Relaxed structures from a DFT study of randomly placed Al atoms on Ni sites in Ni5Al3 (Cmmm); 6.2 per 100 lattice sites, or 10% of the Ni sites

They can include metastable forms, forms that only their symmetry keeps from distorting, and reference structures, such as a clean host or a free molecule. Many lattices were held, and may come from another functional. Learned potentials proposed many of the starting structures, and made any amorphous part.

A periodic cell (84 Al and 108 Ni atoms), relaxed in PBEsol with the lattice free:
192
Lattice="6.5254 7.4976 -7.616 -9.8048 3.7644 -7.6154 -3.2794 11.258 7.6127" pbc="T T T"
Ni -4.762 9.465 -11.476
Ni -4.855 13.063 -11.481
Ni -6.508 7.531 -11.363
Ni -1.718 9.329 -11.397
Al -3.117 11.261 -11.397
Al -0.183 11.308 -11.436
Ni -1.732 13.211 -11.413
Ni 1.362 11.129 -9.603
Ni -5.051 18.794 -9.597
Ni -4.681 7.545 -9.498
Ni -1.886 7.488 -9.51
Al -6.523 9.148 -9.52
Ni -5.053 11.242 -9.514
Al -3.368 13 -9.493
Al -6.556 13.392 -9.512
Ni -1.798 14.947 -9.482
Ni -4.703 15.024 -9.542
Al -0.12 9.102 -9.443
Al -3.25 9.552 -9.394
Ni -1.456 11.289 -9.43
Al -8.134 5.659 -7.675
Ni -4.921 5.658 -7.665
Al 3.28 7.577 -7.737
Ni -4.962 13.166 -7.668
Al -6.347 18.885 -7.675
Ni -9.795 3.833 -7.582
Ni -1.671 5.65 -7.6
Ni 0.036 7.429 -7.613
Ni -6.535 7.469 -7.627
Al -3.265 7.506 -7.589
Ni 1.655 9.308 -7.628
Ni -8.128 9.392 -7.601
Ni -4.925 9.372 -7.599
Al 0.123 11.094 -7.593
Al -6.521 11.261 -7.633
Ni -3.298 11.284 -7.598
Ni 3.214 11.257 -7.589
Al -1.63 12.999 -7.553
Ni 1.484 13.108 -7.603
Ni -8.168 13.169 -7.555
Al -3.333 15.088 -7.621
Ni -4.88 16.927 -7.644
Ni -1.633 9.364 -7.541
Ni 4.882 9.411 -7.547
Ni -6.56 15.099 -7.542
Ni -7.951 3.867 -5.817
Al -3.41 5.383 -5.801
Ni 1.972 7.409 -5.755
Ni -8.368 7.541 -5.759
Al 4.827 7.457 -5.776
Ni -7.889 18.724 -5.817
Al -3.377 20.431 -5.796
Al -6.372 20.747 -5.819
Al -9.79 5.616 -5.716
Al 0.002 5.93 -5.685
Ni -4.715 7.55 -5.737
Al 0.028 9.037 -5.684
Al -6.552 9.138 -5.71
Al -3.24 9.64 -5.696
Al 3.215 9.633 -5.691
Al -9.818 9.658 -5.738
Ni -5.125 11.162 -5.711
Ni 1.438 11.173 -5.667
Ni -7.961 11.258 -5.739
Ni -1.402 11.288 -5.681
Al -3.5 12.879 -5.732
Al 3.193 12.893 -5.707
Al -6.373 13.24 -5.706
Ni -1.851 14.862 -5.729
Al -8.209 14.98 -5.677
Ni -4.695 15.031 -5.723
Al -6.335 16.764 -5.679
Al -3.2 17.137 -5.722
Ni -5.045 18.75 -5.694
Ni -5.145 3.676 -5.628
Al 3.334 5.256 -5.609
Al -6.454 5.885 -5.634
Ni -1.889 7.463 -5.636
Al 0.167 13.235 -5.601
Al -0.082 16.703 -5.6
Ni -8.196 9.415 -3.85
Al -1.718 13.074 -3.855
Ni -8.203 13.168 -3.898
Ni -6.489 15.006 -3.869
Ni -8.174 16.845 -3.939
Al -4.888 1.887 -3.799
Al 0.116 3.7 -3.781
Ni -3.29 3.763 -3.801
Ni -4.842 5.649 -3.822
Ni 1.64 5.614 -3.795
Al -1.722 5.656 -3.751
Ni -0.018 7.449 -3.761
Ni -6.548 7.526 -3.817
Al -9.804 7.57 -3.812
Al -3.421 7.637 -3.788
Ni 1.649 9.313 -3.771
Ni -4.951 9.442 -3.811
Ni -1.641 9.352 -3.775
Al 0.1 11.12 -3.764
Ni 3.274 11.219 -3.793
Ni -9.813 11.279 -3.82
Al -6.574 11.296 -3.819
Ni -3.291 11.269 -3.796
Ni -0.085 14.919 -3.812
Al 3.265 14.984 -3.809
Al -3.359 15.117 -3.811
Ni 1.653 16.813 -3.796
Ni -4.905 16.943 -3.798
Ni -1.664 16.912 -3.762
Al -6.6 18.755 -3.818
Ni -3.267 18.835 -3.82
Al 3.218 7.468 -3.73
Ni -4.877 13.132 -3.746
Ni 1.662 13.095 -3.722
Al -9.852 15.008 -3.713
Al -0.121 1.659 -1.979
Ni -1.439 3.895 -1.96
Al -6.472 5.782 -2.048
Al -6.598 9.237 -2.013
Ni -1.47 11.29 -1.983
Al -9.786 12.931 -1.951
Al 3.398 12.893 -1.972
Al -6.577 13.361 -1.951
Ni -8.318 15.02 -1.956
Al 0.096 16.575 -1.991
Al -9.687 17.139 -2.026
Al -3.382 17.156 -1.961
Ni -1.449 18.765 -1.966
Ni -1.901 7.436 -1.912
Ni 1.821 7.514 -1.866
Ni -4.796 7.551 -1.903
Al -0.038 9.104 -1.875
Al -9.782 9.616 -1.922
Al -3.287 9.634 -1.867
Ni -5.142 11.247 -1.913
Ni -8.01 11.279 -1.931
Al -0.081 13.396 -1.897
Ni 1.88 14.917 -1.868
Ni -4.76 15.017 -1.925
Ni -1.922 15.058 -1.881
Al -6.557 16.677 -1.941
Ni 1.451 18.724 -1.901
Al -3.146 2.168 -1.828
Ni 1.431 3.697 -1.828
Al -3.456 5.371 -1.797
Al 0.093 5.875 -1.824
Ni 1.453 11.327 -1.837
Al -3.349 12.884 -1.794
Ni -11.251 15.119 -1.843
Al -0.118 11.171 -0.093
Ni -5.004 13.081 -0.064
Ni -11.372 13.24 -0.103
Al -0.13 3.873 -0.002
Ni -1.715 5.681 -0.008
Al -6.483 7.534 0.007
Al -3.369 7.503 -0.008
Ni -0.018 7.501 -0.007
Ni -8.114 9.356 -0.013
Ni -5.025 9.424 -0.027
Ni -9.777 11.268 -0.027
Al -6.62 11.251 -0.012
Ni -8.145 13.115 -0.01
Al 1.663 13.214 -0.01
Al -3.476 14.944 -0.005
Al -9.631 14.97 -0.028
Ni -6.559 15.031 -0.041
Ni -0.022 15.012 -0.018
Al -1.628 16.828 -0.029
Ni 1.6 16.888 0.019
Ni -1.684 9.339 0.065
Ni -3.308 11.253 0.066
Ni -1.651 13.126 0.072
Ni -5.142 11.264 1.844
Al -6.45 13.432 1.82
Ni -1.941 15.093 1.829
Ni -1.488 3.809 1.924
Ni -4.779 7.491 1.949
Ni -1.897 7.462 1.873
Al -0.038 9.012 1.888
Al -3.461 9.476 1.872
Al -1.679 11.275 1.92
Al -3.484 13.059 1.895
Ni -7.955 11.355 1.969
Al -0.102 13.531 1.975
Ni -4.723 15.177 1.996
Ni -1.665 9.404 3.714
Ni -3.35 11.27 3.728
Ni -1.615 5.635 3.765
Al -6.4 11.187 3.818
Ni -1.645 13.087 3.787
Ni -4.974 13.172 3.807
Al -3.245 9.652 5.682

A periodic cell (84 Al and 108 Ni atoms), relaxed in PBEsol with the lattice free:
192
Lattice="-0.0013 -0.0016 -11.4126 -12.9468 0.0139 -0.0016 -0.0154 15.1541 0.0022" pbc="T T T"
Al -9.528 0.042 -11.384
Ni -1.724 1.864 -11.402
Ni -7.958 1.983 -11.367
Ni -9.723 3.799 -11.38
Ni -8.076 5.662 -11.358
Ni -1.625 5.687 -11.403
Al -3.2 7.59 -11.391
Ni -4.935 9.442 -11.369
Ni -1.535 9.547 -11.376
Al -12.615 11.349 -11.397
Al -6.517 11.321 -11.399
Ni -3.233 11.44 -11.375
Ni -4.995 13.218 -11.378
Al -1.65 13.383 -11.349
Al -0.004 1.587 -9.741
Al -9.722 2.053 -9.611
Al -3.396 2.134 -9.581
Ni -5.092 3.869 -9.618
Al -9.949 5.501 -9.601
Al -6.343 6.003 -9.582
Ni -11.152 7.565 -9.588
Al -9.725 9.601 -9.605
Al -9.709 13.135 -9.607
Ni -1.865 15.117 -9.606
Ni -8.211 0.024 -9.492
Ni -11.043 0.095 -9.504
Al -6.376 1.628 -9.47
Ni -11.587 3.705 -9.512
Ni -1.434 3.703 -9.496
Al -7.971 3.82 -9.529
Al -3.217 5.444 -9.523
Al -0.022 5.913 -9.544
Ni -8.349 7.491 -9.459
Ni -4.655 7.606 -9.517
Ni -1.78 7.604 -9.503
Al -12.842 9.206 -9.516
Al -6.564 9.189 -9.497
Al -3.353 9.618 -9.525
Ni -7.994 11.333 -9.53
Ni -5.142 11.283 -9.481
Al -1.52 11.371 -9.485
Al -3.515 13.056 -9.451
Al -6.522 13.45 -9.461
Ni -4.737 15.115 -9.45
Ni -11.447 11.387 -9.415
Al -12.737 13.602 -9.445
Ni -1.526 9.51 -7.695
Ni -3.255 11.345 -7.679
Ni -1.53 13.207 -7.736
Al -3.215 15.006 -7.703
Ni -0.039 0.122 -7.606
Al -1.609 1.944 -7.623
Al -11.407 1.956 -7.627
Ni -8.022 1.987 -7.631
Al -6.162 3.728 -7.602
Ni -3.261 3.741 -7.623
Ni -9.665 3.855 -7.617
Al -0.029 4.049 -7.627
Ni -11.317 5.743 -7.623
Ni -4.788 5.731 -7.615
Ni -1.699 5.728 -7.619
Al -8.136 5.827 -7.599
Ni -6.461 7.548 -7.606
Ni -12.938 7.575 -7.608
Al -3.224 7.61 -7.631
Al -9.923 7.695 -7.595
Ni -8.187 9.404 -7.597
Ni -11.352 9.541 -7.565
Ni -4.906 9.467 -7.61
Al -6.574 11.298 -7.603
Al -9.693 11.359 -7.598
Ni -8.16 13.228 -7.628
Al -9.605 15.151 -7.601
Ni -4.742 1.757 -7.504
Al -12.826 11.447 -7.488
Ni -4.951 13.199 -7.498
Ni -11.227 13.313 -7.535
Ni -6.504 15.157 -7.538
Ni -1.907 0.101 -5.769
Al -3.19 9.636 -5.84
Ni -5.029 11.317 -5.757
Al -3.112 13.027 -5.847
Ni -8.229 0.03 -5.725
Al -6.507 1.761 -5.706
Ni -11.583 3.708 -5.747
Ni -1.381 3.77 -5.721
Al -8.058 3.871 -5.671
Al -3.213 5.448 -5.704
Al -0.009 5.919 -5.686
Ni -8.326 7.5 -5.741
Ni -4.609 7.627 -5.706
Ni -1.8 7.567 -5.73
Al -6.512 9.199 -5.708
Al -0.052 9.27 -5.684
Ni -7.985 11.283 -5.67
Ni -1.442 11.341 -5.712
Ni -11.379 11.401 -5.658
Al -6.659 13.324 -5.702
Al -0.07 13.556 -5.672
Al -4.802 15.095 -5.682
Ni -11.119 15.16 -5.687
Al -9.767 2.02 -5.614
Al -3.262 2.233 -5.604
Ni -5.034 3.844 -5.628
Al -9.998 5.558 -5.622
Al -6.307 5.997 -5.642
Ni -11.225 7.645 -5.631
Al -9.721 9.593 -5.597
Al -9.663 13.13 -5.603
Al -12.937 1.609 -5.49
Ni -8.083 5.666 -3.886
Al -12.882 11.396 -3.879
Ni -4.8 13.305 -3.947
Ni -6.521 15.158 -3.864
Al -9.535 0.028 -3.83
Ni -4.851 1.88 -3.821
Ni -8.036 1.999 -3.838
Ni -1.664 1.956 -3.79
Al -12.93 3.798 -3.787
Ni -9.787 3.807 -3.848
Ni -3.227 3.831 -3.778
Ni -4.796 5.741 -3.765
Ni -1.606 5.677 -3.811
Al -9.706 7.557 -3.784
Ni -6.491 7.576 -3.795
Al -3.175 7.584 -3.808
Ni -0.064 7.603 -3.796
Ni -4.817 9.41 -3.845
Ni -11.343 9.466 -3.791
Ni -8.089 9.462 -3.779
Al -6.439 11.327 -3.819
Al -3.415 11.333 -3.838
Ni -9.693 11.353 -3.782
Ni -8.079 13.209 -3.754
Ni -11.268 13.326 -3.764
Ni -11.304 1.848 -3.659
Al -6.351 3.835 -3.722
Ni -11.418 5.714 -3.718
Ni -1.697 9.56 -3.714
Ni -1.761 13.107 -3.71
Ni -0.122 15.116 -3.689
Al -3.082 15.153 -3.734
Ni -4.732 0.081 -2.006
Ni -11.489 11.347 -1.985
Al -12.958 13.385 -1.99
Al -11.241 0.063 -1.913
Al -6.509 1.704 -1.942
Al -0.195 1.761 -1.882
Al -3.26 2.117 -1.905
Al -9.566 2.215 -1.897
Ni -11.519 3.782 -1.887
Ni -1.483 3.814 -1.905
Ni -7.881 3.877 -1.935
Ni -4.929 3.865 -1.909
Al -9.7 5.444 -1.914
Al -3.183 5.521 -1.895
Al -6.503 5.944 -1.921
Al -0.064 5.911 -1.895
Ni -11.141 7.539 -1.907
Ni -4.679 7.535 -1.905
Ni -8.278 7.592 -1.919
Ni -1.803 7.619 -1.889
Al -12.88 9.191 -1.907
Al -6.454 9.226 -1.916
Al -9.706 9.687 -1.912
Ni -7.869 11.322 -1.915
Ni -5.054 11.326 -1.875
Al -9.628 12.966 -1.894
Al -3.504 13.179 -1.867
Al -6.447 13.467 -1.946
Ni -8.254 15.14 -1.895
Al -3.397 9.532 -1.788
Al -1.587 11.308 -1.8
Ni -1.883 15.078 -1.753
Ni -11.277 1.889 -0.141
Ni -4.962 1.985 -0.059
Al -6.391 3.884 -0.132
Ni -11.397 5.678 -0.085
Ni -11.247 13.354 -0.1
Ni -12.932 15.128 -0.098
Ni -6.464 0.009 -0.014
Al -3.517 0.096 -0.005
Ni -3.229 3.807 -0.005
Al -0.044 3.772 -0.011
Ni -4.803 5.748 -0.045
Al -9.673 7.531 -0.034
Ni -6.513 7.574 -0.024
Ni -0.027 7.575 -0.01
Ni -11.285 9.388 -0.043
Ni -8.106 9.464 -0.034
Ni -9.74 11.361 -0.011
Ni -8.043 13.234 -0.015

A periodic cell (84 Al and 108 Ni atoms), relaxed in PBEsol with the lattice free:
192
Lattice="9.8588 -3.7638 7.6044 -9.8432 -3.7369 7.5972 3.2961 -11.2341 -7.589" pbc="T T T"
Ni 1.445 -11.287 -5.713
Al 3.104 -9.606 -5.703
Ni 1.667 -13.033 -3.84
Al 6.565 -11.515 -3.811
Al -0.019 -11.213 -3.844
Ni 3.355 -11.199 -3.827
Ni 1.64 -9.396 -3.799
Al 3.146 -7.444 -3.818
Al 0.029 -13.228 -2.032
Al -3.157 -12.861 -1.989
Ni -1.448 -11.19 -1.95
Al 0.066 -9.237 -1.981
Ni 4.703 -7.67 -1.996
Al 6.555 -13.387 -1.851
Al 3.291 -12.827 -1.888
Ni 7.967 -11.25 -1.9
Ni 1.439 -11.217 -1.902
Ni 5.183 -11.224 -1.899
Al 3.294 -9.66 -1.91
Al 0.099 -5.796 -1.872
Ni 1.914 -7.544 -1.811
Ni -1.657 -9.37 -0.078
Ni 0.014 -7.535 -0.068
Ni -1.708 -5.674 -0.099
Al 0.072 -14.956 0.01
Ni 6.557 -14.97 0.038
Al 9.832 -14.999 0.03
Al 3.223 -14.929 0.018
Al -4.915 -13.13 -0.014
Ni -1.5 -13.133 -0.035
Ni 1.591 -13.066 -0.025
Ni 4.894 -13.103 0.027
Ni 8.228 -13.128 0.036
Ni 11.456 -13.149 -0.002
Ni -3.257 -11.296 -0.033
Al -0.079 -11.262 -0.025
Al 6.599 -11.275 0.031
Ni 3.26 -11.188 0.018
Ni 4.932 -9.399 0.03
Al 3.47 -7.408 0.008
Ni 1.686 -5.592 -0.032
Al -0.064 -3.745 0.032
Ni 9.861 -11.271 0.083
Ni 8.226 -9.404 0.096
Al 1.67 -9.306 0.083
Al -3.299 -7.625 0.083
Ni 6.585 -7.47 0.063
Al -3.087 -12.874 1.787
Ni 5.085 -11.293 1.835
Ni 1.43 -11.081 1.844
Ni -4.811 -7.402 1.826
Al -0.098 -5.885 1.772
Al 3.403 -5.352 1.797
Al 3.252 -2.163 1.847
Ni 1.816 -14.991 1.94
Ni 4.701 -14.983 1.885
Ni 8.385 -14.998 1.901
Ni -4.64 -14.874 1.858
Al 6.569 -13.361 1.895
Al 9.844 -12.902 1.949
Al 3.194 -12.848 1.93
Ni -5.136 -11.379 1.89
Ni 8.025 -11.258 1.949
Ni -1.364 -11.243 1.922
Al -3.253 -9.702 1.904
Al 6.585 -9.153 1.925
Ni -1.88 -7.497 1.921
Ni 4.781 -7.51 1.916
Ni 1.917 -7.449 1.88
Ni 1.41 -3.826 1.917
Ni -1.449 -3.676 1.882
Al 0.08 -1.604 1.851
Ni -1.754 -14.962 1.973
Al 0.17 -13.216 1.961
Al 3.418 -9.604 2.012
Al 9.864 -9.64 1.984
Al -0.104 -9.045 1.987
Al 6.477 -5.839 2.03
Al -3.149 -5.361 1.959
Ni 4.902 -13.164 3.723
Al -4.835 -13.128 3.739
Al 6.424 -11.285 3.725
Ni -4.904 -9.473 3.719
Al -3.458 -7.523 3.667
Ni -4.939 -5.551 3.682
Al 3.286 -15.002 3.8
Ni 6.559 -14.99 3.772
Ni 0.038 -14.933 3.837
Ni 8.154 -13.086 3.842
Ni -3.194 -11.391 3.796
Al 0.052 -11.098 3.772
Ni 4.989 -9.372 3.827
Ni 1.698 -9.29 3.755
Al 3.44 -7.512 3.796
Ni 6.572 -7.479 3.814
Al 9.754 -7.513 3.802
Ni 0.041 -7.406 3.822
Ni -1.633 -5.612 3.839
Al 1.648 -5.584 3.753
Ni 8.219 -5.626 3.823
Ni 3.263 -3.77 3.806
Al 6.615 -3.775 3.844
Ni -3.265 -3.7 3.751
Al -0.137 -3.656 3.792
Ni 1.583 -1.948 3.793
Ni 4.975 -1.93 3.84
Al -1.601 -13.181 3.873
Ni 1.654 -13.082 3.944
Ni 3.329 -11.242 3.895
Ni 9.911 -11.248 3.888
Ni 8.185 -9.43 3.859
Ni -8.201 -9.28 3.866
Ni -1.707 -9.318 3.882
Ni -6.461 -7.499 3.869
Ni 4.904 -5.584 3.868
Al -3.37 -5.376 5.546
Al 3.193 -17.133 5.638
Al -3.391 -9.762 5.615
Al 3.312 -9.446 5.63
Al 0.187 -9.138 5.625
Al 6.572 -9.043 5.638
Al -1.773 -7.493 5.595
Ni 1.872 -7.351 5.617
Ni -5.056 -3.651 5.624
Al -0.002 -16.589 5.726
Ni 4.709 -15.164 5.744
Ni 1.873 -15.013 5.713
Al 6.444 -13.454 5.692
Al 3.53 -13.028 5.714
Al 1.669 -11.336 5.745
Al 8.108 -11.274 5.67
Ni 5.21 -11.184 5.748
Al -6.343 -9.259 5.688
Ni -4.587 -7.527 5.692
Ni 8.41 -7.488 5.725
Al -8.141 -7.437 5.712
Al 6.568 -5.871 5.728
Al -6.296 -5.712 5.685
Ni 7.972 -3.761 5.74
Ni -1.519 -3.709 5.692
Ni 1.399 -3.737 5.688
Ni 5.13 -3.736 5.719
Ni -1.313 -11.239 5.753
Ni 4.695 -7.462 5.809
Al -0.002 -5.71 5.796
Al 3.334 -5.328 5.801
Al 0.034 -13.463 5.857
Al -3.221 -12.855 5.901
Ni -0.06 -7.558 7.516
Ni -6.451 -7.462 7.506
Ni -1.77 -5.65 7.544
Ni -8.183 -5.62 7.492
Ni 3.328 -18.697 7.61
Al 3.199 -14.953 7.633
Ni 1.699 -13.113 7.611
Ni 3.337 -11.192 7.551
Al -1.622 -9.431 7.639
Ni 1.606 -9.417 7.598
Ni -4.804 -9.335 7.614
Ni 6.577 -7.544 7.619
Al 3.095 -7.405 7.62
Ni -4.78 -5.561 7.63
Ni 1.572 -5.551 7.623
Ni 4.93 -5.635 7.632
Ni 8.208 -5.617 7.608
Al -6.406 -3.819 7.594
Ni 4.929 -13.171 7.67
Al 0.061 -11.377 7.728
Al 4.92 -9.325 7.666
Al -3.401 -7.435 7.698
Ni 4.697 -7.531 9.443
Ni 1.816 -14.997 9.505
Al 3.304 -12.88 9.519
Ni -1.469 -11.179 9.51
Ni -1.826 -7.594 9.492
Ni 1.799 -7.427 9.546
Al -0.073 -5.865 9.462
Al 6.552 -5.877 9.478
Al 3.25 -5.377 9.494
Ni 1.462 -11.295 9.593
Al 3.127 -9.591 9.592
Al 0.142 -9.151 9.612
Ni -4.722 -7.451 9.608
Al -3.252 -5.45 9.614
Ni 4.934 -5.615 11.324
Ni 0.013 -7.504 11.398
Al 3.275 -7.475 11.382
Ni -1.648 -5.63 11.408
Ni 1.626 -5.625 11.394
Ni 1.669 -9.404 11.562
Al -0.051 -9.056 13.316
Ni 1.89 -7.434 13.34

A periodic cell (72 Al and 120 Ni atoms), relaxed in PBEsol with the lattice free:
192
Lattice="6.4924 7.4339 -7.4839 -9.7343 3.7165 -7.4806 -3.2457 11.1468 7.4806" pbc="T T T"
Al -3.242 12.797 -13.095
Ni -4.866 9.292 -11.224
Ni -1.62 9.291 -11.224
Ni -3.242 11.15 -11.224
Ni -4.865 13.007 -11.224
Ni -4.695 7.433 -9.353
Ni -1.79 7.434 -9.352
Al -6.488 9.08 -9.353
Al 0.002 9.08 -9.354
Al -3.243 9.503 -9.353
Ni -5.035 11.15 -9.353
Ni -1.45 11.15 -9.354
Ni 1.455 11.15 -9.354
Al -3.242 12.796 -9.354
Al -6.488 13.219 -9.353
Ni -4.695 14.865 -9.354
Ni -1.79 14.866 -9.354
Ni -5.035 18.582 -9.354
Ni -8.112 5.575 -7.482
Ni -4.866 5.574 -7.482
Ni -1.621 5.576 -7.483
Ni -6.488 7.433 -7.482
Al -3.243 7.433 -7.482
Ni 0.001 7.433 -7.483
Al 3.247 7.434 -7.483
Ni -8.111 9.29 -7.482
Ni -4.866 9.292 -7.483
Ni -1.621 9.291 -7.483
Ni 1.624 9.292 -7.484
Al -6.488 11.149 -7.482
Ni -3.243 11.149 -7.483
Al 0.002 11.149 -7.483
Ni -4.866 13.007 -7.483
Ni -1.621 13.008 -7.484
Ni -6.488 14.865 -7.483
Al -3.243 14.865 -7.483
Ni -4.866 16.723 -7.484
Al -6.488 18.581 -7.483
Ni -7.942 3.716 -5.611
Ni -5.037 3.717 -5.61
Al -3.244 5.363 -5.612
Al 3.247 5.363 -5.613
Al -6.489 5.786 -5.611
Al 0.001 5.787 -5.612
Ni -8.281 7.433 -5.611
Ni -4.696 7.433 -5.612
Ni -1.791 7.433 -5.611
Ni 1.794 7.433 -5.613
Ni 4.7 7.434 -5.613
Al -6.489 9.079 -5.612
Al 0.002 9.079 -5.613
Al -9.734 9.502 -5.611
Al -3.244 9.502 -5.612
Al 3.247 9.503 -5.614
Ni -7.941 11.148 -5.612
Ni -5.036 11.149 -5.611
Ni -1.451 11.149 -5.612
Ni 1.455 11.149 -5.613
Al -3.243 12.795 -5.613
Al 3.247 12.796 -5.614
Al -6.489 13.218 -5.612
Al 0.002 13.219 -5.613
Ni -8.281 14.865 -5.611
Ni -4.695 14.865 -5.613
Ni -1.79 14.865 -5.613
Al -6.488 16.511 -5.613
Al 0.002 16.511 -5.614
Al -3.243 16.934 -5.613
Ni -7.941 18.581 -5.613
Ni -5.035 18.581 -5.613
Al -3.243 20.227 -5.614
Al -6.488 20.65 -5.614
Ni -4.868 1.859 -3.741
Al -6.49 3.716 -3.74
Ni -3.245 3.716 -3.741
Al 0.001 3.717 -3.741
Ni 3.246 3.717 -3.742
Ni -8.112 5.575 -3.741
Ni -4.867 5.574 -3.741
Ni -1.622 5.575 -3.741
Ni 1.624 5.574 -3.742
Al -9.734 7.432 -3.74
Ni -6.489 7.432 -3.741
Al -3.244 7.433 -3.741
Ni 0.001 7.433 -3.742
Al 3.246 7.433 -3.742
Ni -8.112 9.29 -3.741
Ni -4.867 9.291 -3.742
Ni -1.622 9.29 -3.742
Ni 1.623 9.291 -3.743
Ni -9.734 11.148 -3.741
Al -6.489 11.148 -3.741
Ni -3.244 11.148 -3.742
Al 0.001 11.149 -3.742
Ni 3.247 11.149 -3.743
Ni -8.112 13.007 -3.742
Ni -4.866 13.006 -3.742
Ni -1.621 13.007 -3.743
Ni 1.624 13.006 -3.743
Al -9.734 14.864 -3.741
Ni -6.489 14.864 -3.742
Al -3.243 14.865 -3.742
Ni 0.002 14.865 -3.743
Ni -8.112 16.722 -3.742
Ni -4.866 16.723 -3.743
Ni -1.621 16.722 -3.743
Al -6.488 18.581 -3.742
Ni -3.243 18.58 -3.743
Al 0.001 1.647 -1.871
Al -3.245 2.07 -1.87
Ni -1.452 3.716 -1.871
Ni 1.454 3.717 -1.871
Al -3.245 5.362 -1.871
Al -6.49 5.785 -1.87
Al 0.001 5.786 -1.871
Ni -4.697 7.432 -1.87
Ni -1.792 7.433 -1.871
Ni 1.794 7.433 -1.872
Al -6.489 9.078 -1.871
Al 0.001 9.079 -1.872
Al -9.735 9.501 -1.87
Al -3.244 9.502 -1.871
Ni -7.942 11.148 -1.871
Ni -5.037 11.149 -1.871
Ni -1.451 11.148 -1.872
Ni 1.454 11.149 -1.872
Al -9.735 12.794 -1.871
Al -3.244 12.794 -1.872
Al 3.247 12.795 -1.873
Al -6.489 13.218 -1.871
Al 0.001 13.218 -1.872
Ni -11.187 14.864 -1.871
Ni -8.282 14.864 -1.871
Ni -4.696 14.864 -1.872
Ni -1.791 14.865 -1.872
Ni 1.794 14.865 -1.873
Al -6.489 16.51 -1.872
Al 0.002 16.511 -1.873
Al -9.734 16.934 -1.871
Al -3.244 16.934 -1.872
Ni -1.451 18.58 -1.873
Ni 1.455 18.581 -1.873
Ni 0 0 0
Ni -1.622 1.858 0
Ni -3.245 3.716 0
Al 0.001 3.716 0
Ni -4.868 5.573 0
Ni -1.623 5.574 -0.001
Ni -6.49 7.432 0
Al -3.245 7.432 0
Ni 0.001 7.432 -0.001
Ni -8.113 9.289 0
Ni -4.868 9.29 -0.001
Ni -1.622 9.289 -0.001
Ni 1.623 9.291 -0.002
Ni -9.735 11.147 0
Al -6.49 11.148 0
Ni -3.244 11.148 -0.001
Al 0.001 11.148 -0.001
Ni -11.358 13.005 0
Ni -8.113 13.006 -0.001
Ni -4.867 13.005 -0.001
Ni -1.622 13.006 -0.002
Ni 1.623 13.006 -0.002
Al -9.735 14.864 0
Ni -6.489 14.863 -0.001
Al -3.244 14.864 -0.001
Ni 0.001 14.864 -0.003
Ni -1.622 16.722 -0.003
Ni 1.624 16.723 -0.003
Ni -1.452 3.716 1.87
Ni -4.698 7.431 1.87
Ni -1.792 7.432 1.87
Al 0 9.078 1.869
Al -3.245 9.501 1.87
Ni -7.942 11.147 1.87
Ni -5.037 11.148 1.87
Ni -1.452 11.148 1.869
Al -3.245 12.794 1.869
Al -6.49 13.217 1.87
Al 0.001 13.218 1.868
Ni -4.697 14.863 1.869
Ni -1.792 14.864 1.869
Ni -1.623 5.574 3.74
Al -3.246 7.431 3.741
Ni -4.868 9.29 3.74
Ni -1.623 9.289 3.74
Al -6.49 11.147 3.741
Ni -3.245 11.147 3.739
Ni -4.868 13.005 3.74
Ni -1.623 13.006 3.739
Al -3.245 9.5 5.61
